Relaxed structures from a DFT study of the reaction AlH3(N(CH3)3)* → AlH3* + N(CH3)3* on Al-terminated RuAl(100) precovered with 1.9 tmm per nm²

They can include metastable forms and reference structures, such as a clean host or a free molecule. Learned potentials proposed many of the starting structures, and made any amorphous part.

A slab (Al48C8H12Ru36), relaxed in rev-vdW-DF2 with the first 48 atoms held:
104
Lattice="10.7907 0 0 -4.1503 9.9606 0 0 0 27.5" pbc="T T F"
Al 0 0 6
Al 4.15 0.83 6
Al 8.3 1.66 6
Al 1.66 2.49 6
Al 5.81 3.32 6
Al -0.83 4.15 6
Al 3.32 4.98 6
Al 7.471 5.81 6
Al 0.83 6.64 6
Al 4.98 7.471 6
Al -1.66 8.3 6
Al 2.49 9.131 6
Ru 2.075 0.415 7.496
Ru 6.225 1.245 7.496
Ru -0.415 2.075 7.496
Ru 3.735 2.905 7.496
Ru 7.886 3.735 7.496
Ru 1.245 4.565 7.496
Ru 5.395 5.395 7.496
Ru -1.245 6.225 7.496
Ru 2.905 7.056 7.496
Ru 7.055 7.886 7.496
Ru 0.415 8.716 7.496
Ru 4.565 9.546 7.496
Al 0 0 8.993
Al 4.15 0.83 8.993
Al 8.3 1.66 8.993
Al 1.66 2.49 8.993
Al 5.81 3.32 8.993
Al -0.83 4.15 8.993
Al 3.32 4.98 8.993
Al 7.471 5.81 8.993
Al 0.83 6.64 8.993
Al 4.98 7.471 8.993
Al -1.66 8.3 8.993
Al 2.49 9.131 8.993
Ru 2.075 0.415 10.489
Ru 6.225 1.245 10.489
Ru -0.415 2.075 10.489
Ru 3.735 2.905 10.489
Ru 7.886 3.735 10.489
Ru 1.245 4.565 10.489
Ru 5.395 5.395 10.489
Ru -1.245 6.225 10.489
Ru 2.905 7.056 10.489
Ru 7.055 7.886 10.489
Ru 0.415 8.716 10.489
Ru 4.565 9.546 10.489
Al 0.022 0.033 11.998
Al 4.115 0.8 11.999
Al 8.307 1.661 11.959
Al 1.658 2.465 11.995
Al 5.809 3.309 11.956
Al -0.822 4.137 11.976
Al 3.299 4.987 11.971
Al 7.466 5.832 11.955
Al 0.866 6.658 11.994
Al 4.994 7.449 11.975
Al -1.65 8.332 12.01
Al 2.462 9.126 11.99
Ru -1.206 6.239 13.442
Ru 4.577 9.516 13.442
Ru 6.211 1.224 13.505
Ru 3.731 2.891 13.51
Ru 7.9 3.746 13.482
Ru 1.206 4.574 13.541
Ru 5.386 5.379 13.485
Ru 2.933 7.101 13.54
Ru 7.047 7.941 13.548
Ru -0.417 2.106 13.561
Ru 0.429 8.691 13.614
Ru 2.026 0.351 13.661
Al 8.291 1.656 14.71
Al 3.305 4.991 14.742
Al 7.477 5.835 14.677
Al 4.144 0.807 14.813
Al 1.652 2.495 14.807
Al 5.831 3.317 14.763
Al 5.006 7.412 14.938
Al 10.659 0.018 15.042
Al -0.884 4.248 15
Al 0.916 6.646 14.966
Al -1.654 8.161 15.046
Al 2.602 9.173 15.013
C -1.096 4.904 17.04
C 3.33 9.421 17.039
C 0.744 6.551 17.09
C -1.57 7.409 17.073
C 4.938 7.544 17.065
C 5.839 9.845 17.082
C -0.656 6.283 17.157
C 4.701 8.95 17.154
H 7.349 0.522 17.297
H 8.644 4.736 17.317
H 9.779 0.915 17.4
H 1.412 5.741 17.406
H 4.107 6.892 17.36
H -2.603 7.171 17.365
H 5.911 7.189 17.423
H 1.057 7.539 17.443
H -0.437 4.204 17.576
H -1.208 8.291 17.623
H 2.632 8.803 17.622
H 6.732 9.45 17.589
